Relaxed structures: Rb2LiIrBr6

In Rb2LiIrBr6, a fraction x of the Br atoms was replaced by I. Every composition used one cell of 10 atoms with 6 of these sites, and the atoms and the lattice relaxed.

Rb2LiIrBr6 (P-3m1), relaxed in vdW-DF2 (VASP):
{"group": "P-3m1", "cell": {"a": 7.529, "c": 6.525}, "sites": [["Br", "6i", 0.1629, 0.3258, 0.2672], ["Ir", "1b", 0, 0, 0.5], ["Li", "1a", 0, 0, 0], ["Rb", "2d", "1/3", "2/3", 0.7213]]}

Rb2LiIrI2Br4 (C2/m), relaxed in PBEsol (our DFT code):
{"group": "C2/m", "cell": {"a": 12.987, "b": 7.519, "c": 6.689, "beta": 100.06}, "sites": [["Br", "8j", 0.0679, 0.2318, 0.2905], ["I", "4i", 0.1793, 0, 0.7633], ["Ir", "2c", 0, 0, 0.5], ["Li", "2a", 0, 0, 0], ["Rb", "4i", 0.1803, 0.5, 0.6901]]}

Rb2LiIrI2Br4 (C2/m), relaxed in vdW-DF2 (VASP):
{"group": "C2/m", "cell": {"a": 13.547, "b": 7.712, "c": 6.912, "beta": 101.4}, "sites": [["Br", "8j", 0.0643, 0.2365, 0.2834], ["I", "4i", 0.1854, 0, 0.7664], ["Ir", "2c", 0, 0, 0.5], ["Li", "2a", 0, 0, 0], ["Rb", "4i", 0.1783, 0.5, 0.6915]]}

Rb2LiIrI4Br2 (C2/m), relaxed in PBEsol (our DFT code):
{"group": "C2/m", "cell": {"a": 13.184, "b": 7.76, "c": 6.767, "beta": 100.02}, "sites": [["Br", "4i", 0.1446, 0, 0.306], ["I", "8j", 0.0963, 0.2413, 0.7447], ["Ir", "2c", 0, 0, 0.5], ["Li", "2a", 0, 0, 0], ["Rb", "4i", 0.1524, 0.5, 0.2992]]}

Rb2LiIrI4Br2 (C2/m), relaxed in vdW-DF2 (VASP):
{"group": "C2/m", "cell": {"a": 13.633, "b": 8.081, "c": 6.973, "beta": 102.37}, "sites": [["Br", "4i", 0.1439, 0, 0.3051], ["I", "8j", 0.1024, 0.2441, 0.7541], ["Ir", "2c", 0, 0, 0.5], ["Li", "2a", 0, 0, 0], ["Rb", "4i", 0.1491, 0.5, 0.2927]]}

Rb2LiIrI4Br2 (C2/m), relaxed in r2SCAN+SOC (our DFT code):
{"group": "C2/m", "cell": {"a": 13.424, "b": 7.919, "c": 6.852, "beta": 100.64}, "sites": [["Br", "4i", 0.1428, 0, 0.3073], ["I", "8j", 0.0967, 0.24, 0.7462], ["Ir", "2c", 0, 0, 0.5], ["Li", "2a", 0, 0, 0], ["Rb", "4i", 0.1522, 0.5, 0.2976]]}

Rb2LiIrI5Br (Cm), relaxed in PBEsol (our DFT code):
{"group": "Cm", "cell": {"a": 13.444, "b": 7.79, "c": 6.892, "beta": 96.54}, "sites": [["Br", "2a", 0.1478, 0, 0.3021], ["I", "2a", 0.3465, 0.5, 0.7055], ["I", "4b", 0.0893, 0.2401, 0.7358], ["I", "4b", 0.4124, 0.2591, 0.2636], ["Ir", "2a", 0.0006, 0, 0.4997], ["Li", "2a", 0.0093, 0, 0.0131], ["Rb", "2a", 0.1526, 0.5, 0.293], ["Rb", "2a", 0.34, 0, 0.6876]]}

Rb2LiIrI5Br (Cm), relaxed in vdW-DF2 (VASP):
{"group": "Cm", "cell": {"a": 13.924, "b": 8.092, "c": 7.084, "beta": 100.66}, "sites": [["Br", "2a", 0.1474, 0, 0.3098], ["I", "2a", 0.3465, 0.5, 0.6977], ["I", "4b", 0.0955, 0.2431, 0.7522], ["I", "4b", 0.4051, 0.2553, 0.2516], ["Ir", "2a", 0.4996, 0.5, 0.501], ["Li", "2a", 0.0131, 0, 0.0112], ["Rb", "2a", 0.1463, 0.5, 0.2723], ["Rb", "2a", 0.3459, 0, 0.7004]]}

Rb2LiIrI6 (P-3m1), relaxed in PBEsol (our DFT code):
{"group": "P-3m1", "cell": {"a": 7.852, "c": 7.003}, "sites": [["I", "6i", 0.1595, 0.319, 0.2773], ["Ir", "1b", 0, 0, 0.5], ["Li", "1a", 0, 0, 0], ["Rb", "2d", "1/3", "2/3", 0.6924]]}

Rb2LiIrI6 (P-3m1), relaxed in vdW-DF2 (VASP):
{"group": "P-3m1", "cell": {"a": 8.155, "c": 7.144}, "sites": [["I", "6i", 0.1621, 0.3241, 0.2714], ["Ir", "1b", 0, 0, 0.5], ["Li", "1a", 0, 0, 0], ["Rb", "2d", "1/3", "2/3", 0.7054]]}

Rb2LiIrI6 (P-3m1), relaxed in r2SCAN+SOC (our DFT code):
{"group": "P-3m1", "cell": {"a": 8.015, "c": 7.09}, "sites": [["I", "6i", 0.1585, 0.317, 0.2773], ["Ir", "1b", 0, 0, 0.5], ["Li", "1a", 0, 0, 0], ["Rb", "2d", "1/3", "2/3", 0.6946]]}
